Relaxed surfaces of Mg2Pd5Cu (Pbam)

Miller indices refer to the conventional cell with roughly a = 5.5 Å, b = 10.7 Å, c = 4.2 Å. A slab's termination, or an adsorbate's site, needn't be the most stable one. Unless it was free, the lattice is the bulk crystal's, which may come from another functional.

A (201) slab with H added as an adsorbate (Cu8HMg16Pd40), relaxed in RPBE with the first 32 atoms held:
65
Lattice="10.093 0 0 0 10.8108 0 0 0 22.0416" pbc="T T F"
Mg 7.093 1.425 6.033
Pd 9.581 2.59 5.989
Pd 4.535 2.816 5.989
Mg 2.047 3.98 6.033
Pd 2.093 1.236 6.119
Pd 7.139 4.169 6.119
Pd 4.778 0.036 6.422
Cu 4.825 5.423 6.422
Pd 9.825 5.369 6.422
Cu 9.871 10.793 6.422
Pd 2.428 6.604 6.634
Mg 7.439 6.858 6.593
Pd 4.944 8.076 6.636
Pd 9.991 8.141 6.636
Mg 2.393 9.359 6.593
Pd 7.474 9.612 6.634
Pd 8.576 1.179 8.341
Pd 6.036 2.612 8.273
Pd 0.99 2.793 8.273
Pd 3.53 4.227 8.341
Mg 3.564 1.484 8.352
Mg 8.611 3.921 8.352
Pd 1.246 0.013 8.649
Cu 1.213 5.424 8.639
Pd 6.293 5.392 8.649
Cu 6.26 10.792 8.639
Pd 8.945 6.61 8.89
Mg 3.952 6.877 8.907
Pd 1.443 8.061 8.95
Pd 6.49 8.155 8.95
Mg 8.998 9.34 8.907
Pd 3.899 9.606 8.89
Mg 0.01 1.476 10.627
Pd 2.514 2.659 10.591
Pd 7.562 2.768 10.584
Mg 5.051 3.939 10.633
Pd 5.104 1.212 10.651
Pd 0.054 4.205 10.657
Cu 2.745 0.019 10.906
Pd 7.759 -0.001 10.891
Pd 2.705 5.42 10.89
Cu 7.797 5.4 10.916
Pd 5.474 6.592 11.197
Mg 0.382 6.887 11.207
Mg 5.433 9.336 11.185
Pd 0.429 9.634 11.196
Pd 8.007 8.039 11.264
Pd 2.962 8.193 11.268
Pd 1.525 1.193 12.912
Mg 6.606 1.458 12.943
Pd 4.059 2.736 12.907
Pd 9.1 2.663 12.887
Pd 6.586 4.21 12.903
Mg 1.567 3.949 12.95
Cu 9.223 0.016 13.105
Cu 4.178 5.386 13.097
Pd 4.219 10.779 13.126
Pd 9.282 5.408 13.19
Pd 6.912 9.582 13.417
Pd 1.867 6.644 13.461
Mg 6.973 6.834 13.507
Pd 4.467 7.99 13.539
Mg 1.909 9.378 13.512
Pd 9.493 8.236 13.58
H 0.146 6.657 14.127

A (201) slab with H added as an adsorbate (Cu8HMg16Pd40), relaxed in RPBE with the first 32 atoms held:
65
Lattice="10.093 0 0 0 10.8108 0 0 0 22.0416" pbc="T T F"
Mg 7.093 1.425 6.033
Pd 9.581 2.59 5.989
Pd 4.535 2.816 5.989
Mg 2.047 3.98 6.033
Pd 2.093 1.236 6.119
Pd 7.139 4.169 6.119
Pd 4.778 0.036 6.422
Cu 4.825 5.423 6.422
Pd 9.825 5.369 6.422
Cu 9.871 10.793 6.422
Pd 2.428 6.604 6.634
Mg 7.439 6.858 6.593
Pd 4.944 8.076 6.636
Pd 9.991 8.141 6.636
Mg 2.393 9.359 6.593
Pd 7.474 9.612 6.634
Pd 8.576 1.179 8.341
Pd 6.036 2.612 8.273
Pd 0.99 2.793 8.273
Pd 3.53 4.227 8.341
Mg 3.564 1.484 8.352
Mg 8.611 3.921 8.352
Pd 1.246 0.013 8.649
Cu 1.213 5.424 8.639
Pd 6.293 5.392 8.649
Cu 6.26 10.792 8.639
Pd 8.945 6.61 8.89
Mg 3.952 6.877 8.907
Pd 1.443 8.061 8.95
Pd 6.49 8.155 8.95
Mg 8.998 9.34 8.907
Pd 3.899 9.606 8.89
Mg 0.013 1.467 10.619
Pd 2.511 2.656 10.586
Pd 7.566 2.769 10.6
Mg 5.046 3.937 10.617
Pd 5.111 1.213 10.654
Pd 0.048 4.196 10.667
Cu 2.75 0.018 10.9
Pd 7.757 0.004 10.892
Pd 2.7 5.413 10.888
Cu 7.784 5.407 10.912
Pd 5.468 6.589 11.199
Mg 0.388 6.892 11.176
Mg 5.438 9.335 11.19
Pd 0.434 9.627 11.19
Pd 8.01 8.037 11.272
Pd 2.966 8.194 11.266
Pd 1.532 1.19 12.899
Mg 6.608 1.454 12.947
Pd 4.061 2.744 12.892
Pd 6.545 4.211 12.947
Pd 9.139 2.602 12.961
Mg 1.567 3.947 12.953
Cu 4.161 5.399 13.106
Pd 4.223 10.786 13.128
Cu 9.234 10.79 13.106
Pd 9.282 5.449 13.176
Pd 1.848 6.642 13.414
Pd 6.907 9.583 13.437
Mg 6.955 6.847 13.503
Mg 1.913 9.381 13.512
H 8.22 4.034 13.562
Pd 4.463 8.004 13.554
Pd 9.517 8.211 13.557

A (201) slab with H added as an adsorbate (Cu8HMg16Pd40), relaxed in RPBE with the first 32 atoms held:
65
Lattice="10.093 0 0 0 10.8108 0 0 0 22.0416" pbc="T T F"
Mg 7.093 1.425 6.033
Pd 9.581 2.59 5.989
Pd 4.535 2.816 5.989
Mg 2.047 3.98 6.033
Pd 2.093 1.236 6.119
Pd 7.139 4.169 6.119
Pd 4.778 0.036 6.422
Cu 4.825 5.423 6.422
Pd 9.825 5.369 6.422
Cu 9.871 10.793 6.422
Pd 2.428 6.604 6.634
Mg 7.439 6.858 6.593
Pd 4.944 8.076 6.636
Pd 9.991 8.141 6.636
Mg 2.393 9.359 6.593
Pd 7.474 9.612 6.634
Pd 8.576 1.179 8.341
Pd 6.036 2.612 8.273
Pd 0.99 2.793 8.273
Pd 3.53 4.227 8.341
Mg 3.564 1.484 8.352
Mg 8.611 3.921 8.352
Pd 1.246 0.013 8.649
Cu 1.213 5.424 8.639
Pd 6.293 5.392 8.649
Cu 6.26 10.792 8.639
Pd 8.945 6.61 8.89
Mg 3.952 6.877 8.907
Pd 1.443 8.061 8.95
Pd 6.49 8.155 8.95
Mg 8.998 9.34 8.907
Pd 3.899 9.606 8.89
Pd 2.523 2.644 10.586
Pd 7.567 2.744 10.592
Mg 5.062 3.933 10.628
Pd 0.061 4.193 10.649
Pd 5.103 1.202 10.653
Mg 0.014 1.468 10.652
Cu 2.735 0.011 10.903
Pd 2.711 5.404 10.894
Cu 7.792 5.378 10.895
Pd 7.767 10.792 10.899
Pd 5.471 6.584 11.192
Mg 0.395 6.881 11.181
Mg 5.438 9.323 11.181
Pd 0.413 9.618 11.198
Pd 8.01 8.011 11.258
Pd 2.962 8.19 11.264
Mg 6.62 1.444 12.946
Pd 4.08 2.743 12.892
Pd 6.594 4.198 12.898
Pd 1.568 1.205 12.963
Pd 9.118 2.673 12.955
Mg 1.564 3.942 12.954
Cu 4.192 5.389 13.116
Pd 9.269 5.441 13.105
Pd 4.22 10.777 13.102
Cu 9.246 0.018 13.172
Pd 1.862 6.632 13.418
Pd 6.921 9.564 13.402
Mg 6.954 6.823 13.501
Pd 4.468 7.996 13.546
Pd 9.514 8.213 13.536
Mg 1.909 9.373 13.505
H 0.028 1.487 13.828

A (201) slab with S added as an adsorbate (Cu8Mg16Pd40S), relaxed in RPBE with the first 32 atoms held:
65
Lattice="10.093 0 0 0 10.8108 0 0 0 22.0416" pbc="T T F"
Mg 7.093 1.425 6.033
Pd 9.581 2.59 5.989
Pd 4.535 2.816 5.989
Mg 2.047 3.98 6.033
Pd 2.093 1.236 6.119
Pd 7.139 4.169 6.119
Pd 4.778 0.036 6.422
Cu 4.825 5.423 6.422
Pd 9.825 5.369 6.422
Cu 9.871 10.793 6.422
Pd 2.428 6.604 6.634
Mg 7.439 6.858 6.593
Pd 4.944 8.076 6.636
Pd 9.991 8.141 6.636
Mg 2.393 9.359 6.593
Pd 7.474 9.612 6.634
Pd 8.576 1.179 8.341
Pd 6.036 2.612 8.273
Pd 0.99 2.793 8.273
Pd 3.53 4.227 8.341
Mg 3.564 1.484 8.352
Mg 8.611 3.921 8.352
Pd 1.246 0.013 8.649
Cu 1.213 5.424 8.639
Pd 6.293 5.392 8.649
Cu 6.26 10.792 8.639
Pd 8.945 6.61 8.89
Mg 3.952 6.877 8.907
Pd 1.443 8.061 8.95
Pd 6.49 8.155 8.95
Mg 8.998 9.34 8.907
Pd 3.899 9.606 8.89
Mg 0.009 1.48 10.621
Pd 2.51 2.664 10.586
Pd 7.566 2.775 10.578
Mg 5.051 3.94 10.629
Pd 5.103 1.216 10.65
Pd 0.043 4.222 10.664
Cu 2.744 0.018 10.903
Pd 7.76 0.006 10.884
Pd 2.708 5.428 10.903
Cu 7.8 5.412 10.917
Pd 5.472 6.601 11.178
Mg 0.395 6.889 11.219
Mg 5.437 9.345 11.176
Pd 0.415 9.631 11.203
Pd 8.029 8.057 11.27
Pd 2.959 8.181 11.266
Pd 1.537 1.206 12.899
Mg 6.613 1.465 12.945
Pd 4.068 2.749 12.903
Pd 9.108 2.653 12.877
Mg 1.583 3.948 12.937
Pd 6.587 4.196 12.886
Cu 9.221 0.04 13.097
Cu 4.216 5.399 13.102
Pd 4.238 10.793 13.124
Pd 9.241 5.38 13.218
Pd 6.911 9.598 13.401
Pd 1.945 6.654 13.516
Mg 6.938 6.837 13.472
Pd 4.494 8.018 13.525
Mg 1.932 9.411 13.476
Pd 9.483 8.286 13.626
S 0.133 6.549 14.939

A (201) slab with S added as an adsorbate (Cu8Mg16Pd40S), relaxed in RPBE with the first 32 atoms held:
65
Lattice="10.093 0 0 0 10.8108 0 0 0 22.0416" pbc="T T F"
Mg 7.093 1.425 6.033
Pd 9.581 2.59 5.989
Pd 4.535 2.816 5.989
Mg 2.047 3.98 6.033
Pd 2.093 1.236 6.119
Pd 7.139 4.169 6.119
Pd 4.778 0.036 6.422
Cu 4.825 5.423 6.422
Pd 9.825 5.369 6.422
Cu 9.871 10.793 6.422
Pd 2.428 6.604 6.634
Mg 7.439 6.858 6.593
Pd 4.944 8.076 6.636
Pd 9.991 8.141 6.636
Mg 2.393 9.359 6.593
Pd 7.474 9.612 6.634
Pd 8.576 1.179 8.341
Pd 6.036 2.612 8.273
Pd 0.99 2.793 8.273
Pd 3.53 4.227 8.341
Mg 3.564 1.484 8.352
Mg 8.611 3.921 8.352
Pd 1.246 0.013 8.649
Cu 1.213 5.424 8.639
Pd 6.293 5.392 8.649
Cu 6.26 10.792 8.639
Pd 8.945 6.61 8.89
Mg 3.952 6.877 8.907
Pd 1.443 8.061 8.95
Pd 6.49 8.155 8.95
Mg 8.998 9.34 8.907
Pd 3.899 9.606 8.89
Mg 0.023 1.461 10.605
Pd 2.513 2.651 10.581
Pd 7.579 2.808 10.622
Mg 5.031 3.929 10.59
Pd 5.129 1.22 10.664
Pd 0.032 4.193 10.698
Cu 2.773 0.016 10.894
Pd 7.77 0.035 10.903
Pd 2.695 5.417 10.87
Cu 7.802 5.439 10.918
Pd 5.468 6.576 11.187
Mg 0.377 6.881 11.17
Mg 5.448 9.34 11.189
Pd 0.452 9.618 11.174
Pd 8.016 8.069 11.256
Pd 2.978 8.191 11.263
Pd 1.576 1.179 12.872
Pd 4.071 2.757 12.877
Mg 1.604 3.947 12.945
Pd 6.509 4.266 12.943
Mg 6.628 1.489 12.977
Pd 9.215 2.54 13.047
Cu 4.13 5.404 13.084
Pd 4.246 10.79 13.132
Cu 9.274 10.753 13.097
Pd 9.31 5.397 13.287
Pd 1.852 6.657 13.391
Pd 6.92 9.598 13.435
Mg 6.979 6.877 13.469
Pd 4.472 8.011 13.546
Pd 9.537 8.187 13.53
Mg 1.923 9.386 13.515
S 8.093 3.872 14.556
